Relaxed surfaces of SiO2 (P3221)

Miller indices refer to the conventional cell with roughly a = 4.9 Å, c = 5.4 Å. A slab's termination, or an adsorbate's site, needn't be the most stable one. Unless it was free, the lattice is the bulk crystal's, which may come from another functional.

A (01-11) slab (24 O and 12 Si atoms), relaxed in r2SCAN with the first 16 atoms held:
36
Lattice="4.9241 0 0 -2.4621 6.8961 0 0 0 26.3665" pbc="T T F"
Si -1.156 4.036 11.052
O 0.784 1.095 11.274
O 2.765 2.812 11.379
Si 2.311 6.694 11.508
O 0.303 3.679 11.637
O -1.678 5.396 11.741
Si 1.306 2.455 11.964
O 3.837 0 12.804
O 1.375 2.232 13.563
Si 1.306 6.673 14.403
O 3.246 3.732 14.625
O 0.303 5.449 14.73
Si 2.311 2.435 14.859
O -2.159 6.316 14.988
O 3.246 1.137 15.093
Si -1.156 5.092 15.315
O 0.401 2.821 7.193
O 0.921 5.342 7.99
O 2.685 1.035 8.056
O 0.265 0.386 8.223
Si 1.205 1.693 8.152
Si 0.346 3.911 8.465
Si 1.245 6.799 8.63
O 1.282 2.852 9.322
O -0.96 4.194 9.413
O 1.287 6.579 10.241
O 1.287 2.549 16.125
O -0.96 4.935 16.954
O 1.282 6.277 17.045
Si 1.245 2.329 17.736
Si 0.346 5.218 17.901
O 2.727 1.846 18.144
Si 3.667 0.539 18.215
O 0.223 1.198 18.31
O 0.921 3.786 18.377
O 0.401 6.307 19.174
